Relaxed point defects in Ti5Si2C3 (R-3m)

Each is one defect in a periodic cell, named by the atoms that it adds and removes. Nearby atoms may have rearranged, and its site needn't be the most stable one. Unless it was free, the lattice is the bulk crystal's, which may come from another functional.

As in place of one C atom (AsC26Si18Ti45), relaxed in PBEsol:
90
Lattice="-3.0339 3.5033 15.1634 -7.5849 -4.3791 15.1634 -1.517 -0.8758 30.3268" pbc="T T T"
Ti -3.021 -1.744 6.42
Ti -1.515 0.862 6.419
C -1.515 -0.875 7.581
Ti -4.395 -2.538 8.864
Si -2.922 -1.687 10.805
Si -1.514 0.752 10.806
Ti -4.541 -2.622 12.764
Ti -3.032 0.004 12.813
C -6.065 -3.502 13.868
C -4.55 -0.878 13.895
C -1.513 -0.874 13.917
C -3.028 1.756 13.899
Ti -7.577 -4.375 15.152
Ti -3.031 -1.75 15.164
Ti -4.548 0.877 15.164
C -4.549 -2.626 16.412
C -3.026 0.002 16.434
Ti -6.068 -3.503 17.514
Ti -4.549 -0.872 17.516
Ti -3.034 1.757 17.527
Ti -1.522 -0.879 17.564
Si -7.598 -4.387 19.55
Si -5.955 -1.814 19.523
Si -3.14 -1.813 19.523
Si -4.55 0.904 19.55
Ti -7.43 -0.964 21.467
Ti -1.668 -0.963 21.466
Ti -6.067 -3.503 21.583
Ti -4.55 -0.875 21.583
Ti -3.045 1.76 21.582
C -7.574 -2.64 22.746
C -4.548 -2.626 22.748
C -6.05 0.002 22.748
C -3.047 0.001 22.745
Ti -7.582 -4.377 23.909
Ti -6.052 -1.758 23.91
Ti -3.043 -1.757 23.909
Ti -4.547 0.878 23.909
Ti -9.098 -1.927 24.026
Si -6.053 -3.494 25.942
Si -7.545 -0.902 25.945
Si -4.546 -0.897 25.942
Si -1.556 -0.898 25.945
Si -3.139 1.816 25.969
Ti -9.099 -1.761 27.93
Ti -7.579 -4.376 27.979
Ti -6.061 -1.754 27.965
Ti -3.035 -1.752 27.965
Ti -4.547 0.875 27.976
C -7.584 -2.624 29.065
C -4.549 -2.627 29.072
C -6.069 0.002 29.058
C -3.027 0.003 29.063
Ti -9.094 -3.501 30.339
Ti -6.069 -3.504 30.34
Ti -7.586 -0.875 30.317
Ti -4.548 -0.874 30.328
C -7.581 -4.377 31.624
C -9.096 -1.752 31.591
C -6.068 -1.752 31.593
C -3.029 -1.749 31.583
C -4.546 0.881 31.597
Ti -7.582 -2.615 32.726
Ti -4.544 -2.624 32.691
Ti -6.063 -0.001 32.68
Ti -3.029 -0.003 32.691
Si -9.133 -3.476 34.711
Si -6.029 -3.481 34.711
Si -4.526 -0.89 34.714
Si -7.582 -0.747 34.687
Ti -7.584 -2.449 36.63
Ti -6.066 0 36.746
As -7.583 -4.378 37.91
C -9.107 -1.737 37.91
C -6.057 -1.737 37.911
C -4.556 0.864 37.908
Ti -7.583 -0.859 39.073
Ti -4.547 -0.873 39.073
Ti -9.252 -3.412 39.189
Si -7.587 -2.58 41.108
Si -6.083 0.014 41.105
Ti -9.108 -3.496 43.093
Ti -7.584 -0.869 43.128
C -9.098 -1.753 44.228
Ti -10.613 -2.622 45.502
Ti -7.585 -2.629 45.48
C -9.099 -3.498 46.755
C -7.585 -0.876 46.757
Ti -9.09 -1.755 47.889
Si -10.61 -2.668 49.874
